Relaxed structures: Fd-3m ScNi2(111) on Fd-3m YNi2(111)

1 cell of ScNi2(111) on 1 of YNi2(111), with [01-1] along [10-1]; the film is strained by +3.9% and +3.9% in the plane and −2.5% along its normal. The learned potential PET-MAD placed the film on the substrate, for up to three pairs of terminations. DFT then relaxed up to 6 Å on each side of the interface, with the rest of the substrate held and the rest of the film rigid, and the same atoms of each slab alone.

The interface (24 Ni, 6 Sc and 6 Y atoms), relaxed in r2SCAN+rVV10:
36
Lattice="5.0211 0 0 -2.5106 4.3484 0 0 0 38.4" pbc="T T F"
Y 0.013 2.9 7.67
Ni 1.253 0.721 9.185
Ni 3.764 0.725 9.185
Ni 2.513 2.896 9.186
Y 0.002 2.898 10.713
Ni 2.511 1.449 11.209
Y 2.51 4.346 11.719
Ni 2.511 0 13.244
Ni -1.255 2.174 13.244
Ni 1.255 2.174 13.244
Y -2.509 4.346 14.782
Ni -0.002 2.9 15.28
Y 2.51 1.449 15.789
Ni 0.002 1.461 17.331
Ni -1.24 3.615 17.332
Ni 1.247 3.617 17.332
Y 2.512 1.45 18.859
Ni 0.003 0 19.299
Sc 0 2.901 19.821
Ni 1.246 0.716 21.286
Ni 3.787 0.716 21.286
Ni 2.516 2.916 21.286
Sc 0.008 2.896 22.751
Ni 2.518 1.448 23.186
Sc -2.505 4.347 23.644
Ni -1.245 2.177 25.098
Ni 1.257 2.176 25.098
Ni 0.006 4.343 25.098
Sc 0.007 0.002 26.595
Ni 0.003 2.9 27.017
Sc 2.517 1.452 27.433
Ni 0.001 1.447 28.91
Ni -1.252 3.628 28.91
Ni 1.26 3.625 28.91
Sc 2.519 1.455 30.339
Ni 0.002 0.004 30.747

The strained slab of Fd-3m ScNi2(111) alone (12 Ni and 6 Sc atoms), relaxed in r2SCAN+rVV10:
18
Lattice="5.0211 0 0 -2.5106 4.3484 0 0 0 24" pbc="T T F"
Sc 0.009 2.9 6.658
Ni 1.245 0.713 7.896
Ni 3.795 0.713 7.902
Ni 2.521 2.922 7.896
Sc 0.008 2.9 9.439
Ni 2.514 1.453 9.771
Sc 0.004 0.003 10.232
Ni 2.518 0.011 11.711
Ni -1.255 2.173 11.71
Ni 1.269 2.174 11.712
Sc 0.011 0.003 13.2
Ni 0.007 2.9 13.621
Sc 2.521 1.452 14.038
Ni 0.005 1.448 15.514
Ni -1.248 3.629 15.515
Ni 1.264 3.626 15.515
Sc 2.523 1.456 16.944
Ni 0.006 0.005 17.352

The interface (24 Ni, 6 Sc and 6 Y atoms), relaxed in r2SCAN+rVV10:
36
Lattice="5.0211 0 0 -2.5106 4.3484 0 0 0 35.84" pbc="T T F"
Ni 1.246 0.717 6.905
Ni 3.77 0.719 6.903
Ni 2.508 2.905 6.904
Y -0.001 2.897 7.966
Ni 2.51 1.448 8.845
Y 2.51 4.346 9.291
Ni -1.246 2.18 10.825
Ni 1.243 2.181 10.826
Ni -0.001 4.334 10.826
Y 5.018 0.001 12.361
Ni -0.006 2.902 12.851
Y 2.504 1.453 13.37
Ni -0.003 1.455 14.897
Ni -1.256 3.626 14.9
Ni 1.251 3.627 14.897
Y 2.512 1.453 16.43
Ni -0.002 0.005 16.919
Y -0.002 2.905 17.494
Ni 1.239 0.722 18.98
Ni 3.778 0.722 18.982
Ni 2.508 2.921 18.981
Sc -0.006 2.907 20.497
Ni 2.505 1.457 20.879
Sc 5.012 0.009 21.331
Ni 2.503 0.006 22.808
Ni -1.261 2.185 22.807
Ni 1.247 2.184 22.805
Sc -0.003 0.009 24.285
Ni -0.003 2.903 24.734
Sc 2.507 1.457 25.102
Ni -0.003 1.452 26.669
Ni -1.255 3.625 26.669
Ni 1.251 3.625 26.669
Sc 2.512 1.46 28.007
Ni 0 0.004 28.573
Sc 0.002 2.905 28.962

The strained slab of Fd-3m ScNi2(111) alone (12 Ni and 6 Sc atoms), relaxed in r2SCAN+rVV10:
18
Lattice="5.0211 0 0 -2.5106 4.3484 0 0 0 23.04" pbc="T T F"
Ni 1.228 0.717 6.613
Ni 3.78 0.717 6.608
Ni 2.503 2.927 6.612
Sc -0.004 2.902 7.673
Ni 2.504 1.454 8.409
Sc 5.014 0.005 8.815
Ni -1.255 2.184 10.286
Ni 1.241 2.185 10.282
Ni -0.007 4.347 10.287
Sc 5.013 0.01 11.752
Ni -0.009 2.904 12.201
Sc 2.502 1.459 12.569
Ni -0.008 1.454 14.136
Ni -1.26 3.627 14.136
Ni 1.245 3.626 14.136
Sc 2.507 1.461 15.474
Ni 5.016 0.006 16.04
Sc -0.003 2.906 16.428

The interface (24 Ni, 6 Sc and 6 Y atoms), relaxed in r2SCAN+rVV10:
36
Lattice="5.0211 0 0 -2.5106 4.3484 0 0 0 38.4" pbc="T T F"
Y 0.013 2.9 7.583
Ni 1.253 0.721 9.099
Ni 3.764 0.725 9.099
Ni 2.513 2.896 9.1
Y 0.002 2.898 10.626
Ni 2.511 1.449 11.122
Y 2.51 4.346 11.632
Ni 2.511 0 13.158
Ni -1.255 2.174 13.158
Ni 1.255 2.174 13.158
Y 0.001 0 14.706
Ni 0.001 2.899 15.175
Y 2.51 1.451 15.805
Ni 0.001 1.477 17.193
Ni -1.235 3.613 17.19
Ni 1.233 3.611 17.193
Ni 0.001 0.001 19.028
Y 2.519 1.446 19.079
Ni -0.002 1.452 20.897
Ni -1.259 3.628 20.901
Ni 1.254 3.627 20.897
Sc 2.507 1.454 22.243
Ni -0.001 2.901 22.771
Sc -0.001 0.004 23.177
Ni 2.511 0.005 24.668
Ni 1.26 2.174 24.666
Ni 3.763 2.173 24.669
Sc 0 0.004 26.136
Ni 2.506 1.451 26.585
Sc -0.001 2.902 26.953
Ni 1.25 0.725 28.52
Ni 3.758 0.726 28.519
Ni 2.506 2.895 28.52
Sc 0.004 2.899 29.858
Ni 2.509 4.347 30.424
Sc 2.511 1.447 30.812
